Relaxed surfaces of GaVO4 (P-1)

Miller indices refer to the conventional cell with roughly a = 6.7 Å, b = 8.0 Å, c = 9.2 Å, alpha = 96.5°, beta = 106.8°, gamma = 101.5°. A slab's termination, or an adsorbate's site, needn't be the most stable one. Unless it was free, the lattice is the bulk crystal's, which may come from another functional.

A (01-1) slab with H2O added as an adsorbate (12 Ga, 2 H, 49 O and 12 V atoms), relaxed in r2SCAN+U with the first 21 atoms held:
75
Lattice="6.6437 0 0 -2.4322 10.6737 0 0 0 26.0122" pbc="T T F"
O 0.353 5.034 5.998
O 4.145 1.028 6.172
O 3.361 9.353 6.18
O 2.318 3.124 6.267
O 3.416 5.754 6.268
O 0.463 1.106 6.472
Ga 5.31 5.458 6.625
V 1.91 4.661 6.712
O -1.288 7.326 6.726
V 5.602 0.293 6.79
Ga 2.346 1.174 6.786
Ga 3.353 7.65 6.846
O 1.455 7.547 7.015
O -0.084 9.879 7.123
V 0.028 8.279 7.536
O 5.196 4.279 8.002
O 5.334 0.184 8.445
O 1.777 4.688 8.375
O 2.492 1.654 8.607
O 3.645 7.574 8.698
O -0.109 8.086 9.23
V 5.229 4.057 9.695
O 5.473 2.451 10.061
V 2.102 1.397 10.199
O 0.769 0.401 10.315
Ga 5.462 0.511 10.299
O 3.786 4.637 10.305
Ga 1.881 4.738 10.321
V 3.277 7.709 10.309
O -0.094 5.087 10.366
O 1.862 6.664 10.558
O 2.851 9.26 10.64
Ga -0.095 6.972 10.699
O 3.541 0.651 10.945
O 1.753 2.953 10.947
O 4.716 7.198 11.201
O 5.634 0.659 12.31
O 1.948 4.976 12.562
O 0.157 7.234 12.58
Ga 3.807 0.933 12.832
O -1.559 9.286 12.837
O 1.834 1.219 12.951
O 3.787 2.817 13.071
Ga 1.811 3.166 13.088
O -0.092 3.265 13.149
V 0.434 0.152 13.201
Ga 4.878 7.362 13.222
O 2.935 7.514 13.173
V 1.609 6.508 13.323
O 4.861 5.441 13.499
V 5.109 3.812 13.803
O 1.431 10.576 14.353
O 0.055 0.23 14.814
O 1.234 6.286 14.929
O 1.941 3.34 15.041
O -1.669 7.735 15.077
O 5.145 3.479 15.458
V 1.341 10.367 16.048
O 1.53 8.752 16.425
O 2.277 0.231 16.543
Ga 0.35 0.235 16.653
V 1.748 3.256 16.684
Ga 1.378 6.826 16.731
V 4.721 7.625 16.73
O 5.034 0.73 16.893
O 0.496 2.099 17.098
Ga 5.086 2.635 17.109
O 3.257 6.727 17.076
O 1.152 4.851 17.333
O -0.428 6.979 17.35
O 4.473 9.22 17.347
O 3.196 2.87 17.409
H 0.243 4.652 17.781
O 5.629 3.869 18.351
H 4.914 4.48 18.553

A (01-1) slab with H2O added as an adsorbate (12 Ga, 2 H, 49 O and 12 V atoms), relaxed in r2SCAN+U with the first 21 atoms held:
75
Lattice="6.6437 0 0 -2.4322 10.6737 0 0 0 26.0122" pbc="T T F"
O 0.353 5.034 5.998
O 4.145 1.028 6.172
O 3.361 9.353 6.18
O 2.318 3.124 6.267
O 3.416 5.754 6.268
O 0.463 1.106 6.472
Ga 5.31 5.458 6.625
V 1.91 4.661 6.712
O -1.288 7.326 6.726
V 5.602 0.293 6.79
Ga 2.346 1.174 6.786
Ga 3.353 7.65 6.846
O 1.455 7.547 7.015
O -0.084 9.879 7.123
V 0.028 8.279 7.536
O 5.196 4.279 8.002
O 5.334 0.184 8.445
O 1.777 4.688 8.375
O 2.492 1.654 8.607
O 3.645 7.574 8.698
O -0.109 8.086 9.23
V 5.229 4.057 9.694
O 5.469 2.451 10.064
V 2.098 1.396 10.199
O 0.762 0.402 10.315
Ga 5.458 0.512 10.299
O 3.787 4.639 10.307
Ga 1.882 4.731 10.323
V 3.278 7.71 10.309
O -0.093 5.087 10.366
O 1.866 6.659 10.566
O 2.848 9.259 10.641
Ga -0.092 6.97 10.694
O 3.539 0.649 10.945
O 1.752 2.949 10.943
O 4.722 7.21 11.198
O 5.626 0.658 12.317
O 1.949 4.963 12.563
O 0.162 7.241 12.573
Ga 3.795 0.919 12.833
O 1.829 1.221 12.945
O -1.567 9.295 12.863
O 3.784 2.808 13.091
Ga 1.808 3.164 13.126
O -0.099 3.26 13.144
V 0.426 0.164 13.213
Ga 4.887 7.369 13.214
O 2.945 7.509 13.172
V 1.616 6.507 13.308
O 4.864 5.442 13.462
V 5.106 3.82 13.787
O 1.41 10.533 14.341
O 0.053 0.275 14.826
O 1.238 6.279 14.909
O 1.904 3.272 15.064
O -1.643 7.718 15.075
O 5.144 3.537 15.458
V 1.302 10.324 16.036
O 1.47 8.709 16.434
O 2.261 0.266 16.536
Ga 0.344 0.264 16.671
V 1.749 3.27 16.724
Ga 1.398 6.752 16.725
V 4.753 7.624 16.729
O 5.002 0.67 16.868
Ga 5.068 2.575 17.022
O 3.295 6.729 17.086
O 0.373 2.134 17.194
O 1.289 4.814 17.254
O 4.516 9.223 17.338
O 3.238 2.853 17.44
O -0.424 6.903 17.354
H -0.404 4.594 17.994
H 4.694 4.745 18.179
O 5.423 4.11 18.259

A (01-1) slab with NH3 added as an adsorbate (12 Ga, 3 H, 1 N, 48 O and 12 V atoms), relaxed in r2SCAN+U with the first 21 atoms held:
76
Lattice="6.6437 0 0 -2.4322 10.6737 0 0 0 26.0122" pbc="T T F"
O 0.353 5.034 5.998
O 4.145 1.028 6.172
O 3.361 9.353 6.18
O 2.318 3.124 6.267
O 3.416 5.754 6.268
O 0.463 1.106 6.472
Ga 5.31 5.458 6.625
V 1.91 4.661 6.712
O -1.288 7.326 6.726
V 5.602 0.293 6.79
Ga 2.346 1.174 6.786
Ga 3.353 7.65 6.846
O 1.455 7.547 7.015
O -0.084 9.879 7.123
V 0.028 8.279 7.536
O 5.196 4.279 8.002
O 5.334 0.184 8.445
O 1.777 4.688 8.375
O 2.492 1.654 8.607
O 3.645 7.574 8.698
O -0.109 8.086 9.23
V 5.231 4.064 9.696
O 5.466 2.459 10.065
V 2.088 1.41 10.198
O 0.753 0.415 10.316
Ga 5.45 0.515 10.296
O 3.79 4.645 10.313
Ga 1.884 4.732 10.319
V 3.281 7.71 10.31
O -0.09 5.092 10.37
O 1.878 6.653 10.572
O 2.844 9.257 10.647
Ga -0.076 6.976 10.706
O 3.532 0.656 10.936
O 1.75 2.961 10.939
O 4.723 7.21 11.205
O 5.613 0.689 12.308
O 1.953 4.955 12.62
O 0.177 7.236 12.579
Ga 3.782 0.926 12.813
O -1.586 9.334 12.787
O 1.826 1.25 12.94
V 0.418 0.187 13.188
O 3.793 2.81 13.155
Ga 1.817 3.173 13.193
O -0.09 3.255 13.216
Ga 4.9 7.391 13.197
O 2.953 7.482 13.259
V 1.606 6.493 13.379
O 4.883 5.445 13.483
V 5.114 3.836 13.833
O 1.352 10.467 14.269
O 0.051 0.265 14.809
O 1.189 6.233 14.961
O -1.465 7.845 14.985
O 1.922 3.167 15.154
O 5.148 3.594 15.527
V 1.22 10.254 15.96
O 1.364 8.665 16.388
O 2.22 0.281 16.519
V 4.781 7.582 16.599
Ga 0.322 0.162 16.659
O 3.361 6.66 16.735
O 4.968 0.524 16.778
V 1.791 3.164 16.813
Ga 1.39 6.686 16.826
Ga 5.034 2.39 16.871
O 0.277 2.076 17.254
O 1.398 4.696 17.293
O -0.504 6.789 17.279
O 4.473 9.148 17.372
O 3.351 2.79 17.536
N 1.756 7.213 18.796
H 2.451 7.954 18.776
H 0.904 7.537 19.237
H 2.133 6.422 19.303

A (01-1) slab with NH3 added as an adsorbate (12 Ga, 3 H, 1 N, 48 O and 12 V atoms), relaxed in r2SCAN+U with the first 21 atoms held:
76
Lattice="6.6437 0 0 -2.4322 10.6737 0 0 0 26.0122" pbc="T T F"
O 0.353 5.034 5.998
O 4.145 1.028 6.172
O 3.361 9.353 6.18
O 2.318 3.124 6.267
O 3.416 5.754 6.268
O 0.463 1.106 6.472
Ga 5.31 5.458 6.625
V 1.91 4.661 6.712
O -1.288 7.326 6.726
V 5.602 0.293 6.79
Ga 2.346 1.174 6.786
Ga 3.353 7.65 6.846
O 1.455 7.547 7.015
O -0.084 9.879 7.123
V 0.028 8.279 7.536
O 5.196 4.279 8.002
O 5.334 0.184 8.445
O 1.777 4.688 8.375
O 2.492 1.654 8.607
O 3.645 7.574 8.698
O -0.109 8.086 9.23
V 5.229 4.056 9.694
O 5.472 2.451 10.063
V 2.099 1.395 10.199
O 0.765 0.4 10.316
Ga 5.46 0.511 10.299
O 3.787 4.636 10.306
Ga 1.882 4.73 10.324
V 3.277 7.71 10.309
O -0.094 5.086 10.365
O 1.866 6.659 10.567
O 2.848 9.259 10.642
Ga -0.094 6.97 10.692
O 3.541 0.651 10.947
O 1.751 2.947 10.944
O 4.719 7.206 11.199
O 5.63 0.66 12.316
O 1.948 4.962 12.558
O 0.161 7.241 12.57
Ga 3.8 0.92 12.837
O 1.833 1.219 12.945
O -1.567 9.294 12.857
O 3.791 2.808 13.103
Ga 1.808 3.163 13.126
V 0.428 0.163 13.21
O -0.102 3.26 13.161
Ga 4.887 7.369 13.213
O 2.945 7.507 13.179
V 1.614 6.504 13.303
O 4.863 5.443 13.474
V 5.106 3.822 13.808
O 1.418 10.528 14.341
O 0.052 0.268 14.823
O 1.224 6.273 14.901
O 1.909 3.269 15.052
O -1.635 7.729 15.075
O 5.144 3.552 15.486
V 1.306 10.322 16.037
O 1.449 8.703 16.442
O 2.264 0.26 16.526
Ga 0.345 0.268 16.666
V 1.75 3.271 16.713
Ga 1.387 6.742 16.713
V 4.751 7.629 16.726
O 5.005 0.672 16.873
Ga 5.072 2.59 17.051
O 3.286 6.768 17.072
O 0.383 2.127 17.201
O 1.357 4.821 17.251
O 4.535 9.229 17.35
O 3.211 2.796 17.442
O -0.44 6.857 17.356
H -0.925 4.935 17.9
N 5.363 4.101 18.388
H 4.459 4.342 18.782
H -0.624 3.91 19.137

A (01-1) slab (12 Ga, 48 O and 12 V atoms), relaxed in r2SCAN+U with the first 21 atoms held:
72
Lattice="6.6437 0 0 -2.4322 10.6737 0 0 0 26.0122" pbc="T T F"
O 0.353 5.034 5.998
O 4.145 1.028 6.172
O 3.361 9.353 6.18
O 2.318 3.124 6.267
O 3.416 5.754 6.268
O 0.463 1.106 6.472
Ga 5.31 5.458 6.625
V 1.91 4.661 6.712
O -1.288 7.326 6.726
V 5.602 0.293 6.79
Ga 2.346 1.174 6.786
Ga 3.353 7.65 6.846
O 1.455 7.547 7.015
O -0.084 9.879 7.123
V 0.028 8.279 7.536
O 5.196 4.279 8.002
O 5.334 0.184 8.445
O 1.777 4.688 8.375
O 2.492 1.654 8.607
O 3.645 7.574 8.698
O -0.109 8.086 9.23
V 5.231 4.061 9.695
O 5.472 2.456 10.064
V 2.095 1.402 10.198
O 0.763 0.402 10.318
Ga 5.461 0.514 10.295
O 3.789 4.643 10.309
Ga 1.883 4.729 10.324
V 3.279 7.71 10.31
O -0.093 5.09 10.368
O 1.87 6.655 10.579
O 2.847 9.259 10.644
Ga -0.09 6.974 10.698
O 3.544 0.655 10.938
O 1.752 2.951 10.935
O 4.722 7.22 11.205
O 5.629 0.675 12.31
O 1.957 4.946 12.581
O 0.163 7.239 12.577
Ga 3.797 0.92 12.816
O 1.837 1.238 12.935
O -1.572 9.309 12.872
O 3.8 2.803 13.145
V 0.428 0.184 13.205
Ga 1.824 3.166 13.184
O -0.082 3.252 13.203
Ga 4.889 7.38 13.22
O 2.945 7.494 13.197
V 1.611 6.494 13.316
O 4.878 5.438 13.449
V 5.12 3.833 13.818
O 1.383 10.484 14.285
O 0.062 0.322 14.817
O 1.215 6.242 14.907
O 1.929 3.207 15.135
O -1.629 7.709 15.071
O 5.156 3.616 15.511
V 1.247 10.289 15.98
O 1.358 8.689 16.391
O 2.251 0.347 16.501
Ga 0.354 0.244 16.668
Ga 1.36 6.718 16.729
V 4.748 7.601 16.726
O 4.994 0.568 16.789
V 1.797 3.233 16.798
Ga 5.041 2.437 16.888
O 3.243 6.789 17.044
O 0.29 2.14 17.244
O 1.389 4.77 17.245
O -0.439 6.867 17.344
O -2.087 9.215 17.335
O 3.354 2.861 17.512
